Relaxed crystal structures

Rb2MnTe2 (Ibam), relaxed in PBE:
{"group": "Ibam", "cell": {"a": 7.792, "b": 14.815, "c": 6.966}, "sites": [["Rb", "8j", 0.174, 0.3564, 0], ["Mn", "4a", 0, 0, 0.25], ["Te", "8j", 0.1876, 0.103, 0]]}

K2MnTe2 (Ibam), relaxed in PBE:
{"group": "Ibam", "cell": {"a": 7.551, "b": 14.283, "c": 6.803}, "sites": [["K", "8j", 0.1751, 0.3576, 0], ["Mn", "4a", 0, 0, 0.25], ["Te", "8j", 0.1962, 0.107, 0]]}

K2SiAs2 (Ibam), relaxed in PBE:
{"group": "Ibam", "cell": {"a": 7.071, "b": 13.411, "c": 6.428}, "sites": [["K", "8j", 0.1648, 0.3571, 0], ["Si", "4a", 0, 0, 0.25], ["As", "8j", 0.1651, 0.101, 0]]}

Ba2ZnAs2 (Ibam), relaxed in PBE:
{"group": "Ibam", "cell": {"a": 6.94, "b": 13.541, "c": 6.619}, "sites": [["Ba", "8j", 0.1981, 0.3616, 0], ["Zn", "4a", 0, 0, 0.25], ["As", "8j", 0.2025, 0.108, 0]]}

K2CaTe2 (Ibam), relaxed in PBE:
{"group": "Ibam", "cell": {"a": 8.438, "b": 13.798, "c": 7.561}, "sites": [["K", "8j", 0.1376, 0.356, 0], ["Ca", "4a", 0, 0, 0.25], ["Te", "8j", 0.2229, 0.1083, 0]]}

Ba2MgAs2 (Ibam), relaxed in PBE:
{"group": "Ibam", "cell": {"a": 7.206, "b": 13.499, "c": 6.675}, "sites": [["Ba", "8j", 0.1778, 0.3575, 0], ["Mg", "4a", 0, 0, 0.25], ["As", "8j", 0.2127, 0.1099, 0]]}

K2MgTe2 (Ibam), relaxed in PBE:
{"group": "Ibam", "cell": {"a": 7.68, "b": 14.252, "c": 7.078}, "sites": [["K", "8j", 0.1681, 0.357, 0], ["Mg", "4a", 0, 0, 0.25], ["Te", "8j", 0.2033, 0.1089, 0]]}

La2NiAs2 (Ibam), relaxed in PBE:
{"group": "Ibam", "cell": {"a": 6.327, "b": 12.643, "c": 6.172}, "sites": [["La", "8j", 0.2216, 0.366, 0], ["Ni", "4a", 0, 0, 0.25], ["As", "8j", 0.2219, 0.1141, 0]]}

Ba2PdTe2 (Ibam), relaxed in PBE:
{"group": "Ibam", "cell": {"a": 7.165, "b": 14.289, "c": 7.023}, "sites": [["Ba", "8j", 0.2236, 0.3671, 0], ["Pd", "4a", 0, 0, 0.25], ["Te", "8j", 0.2236, 0.1159, 0]]}

Ba2PtTe2 (Ibam), relaxed in PBE:
{"group": "Ibam", "cell": {"a": 7.142, "b": 14.253, "c": 7.081}, "sites": [["Ba", "8j", 0.2213, 0.3671, 0], ["Pt", "4a", 0, 0, 0.25], ["Te", "8j", 0.2161, 0.1134, 0]]}

Ba2CaAs2 (Ibam), relaxed in PBE:
{"group": "Ibam", "cell": {"a": 7.976, "b": 13.044, "c": 6.95}, "sites": [["Ba", "8j", 0.1452, 0.3536, 0], ["Ca", "4a", 0, 0, 0.25], ["As", "8j", 0.2363, 0.1096, 0]]}
